Relaxed structures: Ge/Al0.125Ga0.875As0.25P0.5Sb0.25 on Ge(110)

Each layer is strained to the substrate's lattice, and an alloy is one quasirandom cell.

Bulk Al0.125Ga0.875As0.25P0.5Sb0.25, strained in its (110) plane (2 Al, 4 As, 14 Ga, 8 P and 4 Sb atoms), relaxed in r2SCAN+rVV10:
32
Lattice="7.9903 0 0 0 11.3 0 0 0 8.016" pbc="T T T"
Ga 4.155 11.245 0.904
Sb 1.965 4.284 1
Sb 6.022 4.279 1.003
Ga 7.986 5.929 0.985
Sb 1.978 9.849 1.003
P 6.037 9.831 1.001
Al 7.843 0.075 1.062
Ga 3.999 5.858 1.074
Sb 4.016 1.374 3.049
Ga 6 8.494 3.037
P 7.941 1.361 3.079
Ga 1.837 2.778 3.097
P 4.024 7.114 3.082
P 7.969 7.112 3.062
Ga 6.125 2.856 3.17
Ga 2 8.39 3.153
As 1.971 4.276 5.01
P 6.026 4.288 5.012
Ga 4.063 5.631 4.964
Ga 7.929 5.698 5.019
P 1.964 9.838 5.012
P 6.018 9.837 5.013
Ga 7.977 11.21 4.974
Ga 3.997 11.082 5.07
As 4.032 1.353 6.933
Ga 1.998 2.747 6.922
Ga 5.998 2.822 6.853
P 7.96 7.111 6.946
Al 1.938 8.397 6.856
As 7.959 1.361 6.963
As 4.026 7.102 6.961
Ga 6.056 8.517 6.988

A superlattice of the two layers (4 Al, 8 As, 28 Ga, 64 Ge, 16 P and 8 Sb atoms), relaxed in r2SCAN:
128
Lattice="7.9903 0 0 0 11.3 0 0 0 32.0126" pbc="T T T"
Ge 1.997 4.264 0.929
Ge 5.993 4.265 0.926
Ge 7.988 5.692 0.94
Ge 1.995 9.9 0.917
Ge 5.998 9.908 0.92
Ge 0.004 0.024 0.993
Ge 3.994 0.016 1.013
Ge 3.996 5.676 0.977
Ge 0.002 1.502 2.949
Ge 0.006 7.148 2.931
Ge 3.993 7.15 2.945
Ge 3.997 1.502 2.956
Ge 1.997 2.92 2.966
Ge 5.997 2.916 2.958
Ge 1.998 8.57 2.958
Ge 5.997 8.558 2.955
Ge 0.003 0.081 4.947
Ge 3.999 0.082 4.948
Ge 0.004 5.729 4.936
Ge 3.998 5.732 4.948
Ge 2.001 4.317 4.968
Ge 5.996 4.318 4.956
Ge 2.001 9.968 4.958
Ge 5.996 9.966 4.961
Ge 4.002 1.49 6.946
Ge 0.003 7.147 6.941
Ge 0.003 1.49 6.952
Ge 2.003 2.903 6.961
Ge 5.997 2.906 6.95
Ge 4.001 7.147 6.953
Ge 2.001 8.558 6.95
Ge 5.998 8.562 6.968
Ge 4.001 0.076 8.94
Ge 5.999 4.323 8.94
Ge 0.004 5.736 8.945
Ge 2.001 9.965 8.946
Ge 0.006 0.081 8.959
Ge 2.001 4.325 8.951
Ge 4.001 5.735 8.957
Ge 6 9.961 8.983
Ge 3.997 1.504 10.918
Ge 2.003 2.922 10.95
Ge 5.998 2.907 10.927
Ge 2.001 8.55 10.938
Ge 0.009 1.5 10.956
Ge 0.011 7.127 10.964
Ge 3.995 7.132 10.974
Ge 6 8.537 10.991
Ge 4.001 0.092 12.9
Ge 5.992 4.323 12.915
Ge 2.004 9.988 12.907
Ge 0.003 0.087 12.956
Ge 2.008 4.311 12.97
Ge 4.009 5.738 12.997
Ge 7.987 5.721 12.978
Ge 5.994 9.99 12.97
Ge 6.003 2.835 14.834
Ge 1.998 8.477 14.813
Ge 4.031 1.406 14.94
Ge 1.995 2.776 14.881
Ge 7.962 1.401 15.015
Ge 4.016 7.132 15.022
Ge 7.978 7.141 14.975
Ge 6.005 8.573 14.982
Ga 4.16 11.222 16.864
Sb 1.968 4.24 17.043
Sb 6.021 4.244 17.046
Ga 0.001 5.894 17.049
Sb 1.987 9.822 17.04
Al 7.829 0.033 17.083
Ga 3.994 5.835 17.088
P 6.019 9.784 17.052
Sb 4.013 1.279 19.064
P 7.937 1.275 19.121
Ga 1.838 2.678 19.108
P 4.021 7.028 19.125
P 7.965 7.033 19.128
Ga 5.992 8.404 19.072
Ga 6.116 2.762 19.19
Ga 1.999 8.299 19.17
As 1.967 4.195 21.014
P 6.022 4.208 21.028
Ga 4.058 5.551 20.994
P 1.959 9.758 21.026
P 6.012 9.76 21.034
Ga 7.971 11.128 21.009
Ga 7.927 5.617 21.062
Ga 3.992 11.004 21.096
Ga 1.994 2.672 22.93
Ga 5.992 2.744 22.873
Al 1.934 8.319 22.877
As 4.025 1.278 22.959
As 7.955 1.288 22.986
As 4.02 7.024 22.98
P 7.957 7.03 22.982
Ga 6.052 8.436 23.001
Ga 4.148 11.171 24.949
Sb 1.964 4.201 25.031
Sb 6.017 4.198 25.044
Ga 7.983 5.845 25.029
Sb 1.971 9.777 25.038
P 6.031 9.761 25.012
Al 7.837 -0.001 25.089
Ga 3.994 5.779 25.099
Ga 5.996 8.431 27.037
Sb 4.014 1.288 27.11
P 7.933 1.282 27.103
Ga 1.833 2.688 27.127
P 4.023 7.05 27.09
P 7.963 7.049 27.087
Ga 6.119 2.778 27.218
Ga 1.996 8.319 27.191
Ga 4.053 5.546 28.944
As 1.966 4.207 29.016
Ga 7.935 5.626 29.025
P 6.019 9.747 29.015
Ga 7.977 11.133 28.996
P 6.026 4.212 29.059
P 1.956 9.747 29.067
Ga 3.992 10.997 29.14
As 7.984 1.357 30.938
As 4.004 7.019 30.93
As 4.001 1.34 30.972
Ga 1.999 2.787 31.011
Ga 5.992 2.819 30.984
P 7.976 7.009 30.975
Al 1.935 8.387 30.985
Ga 6.05 8.422 30.983
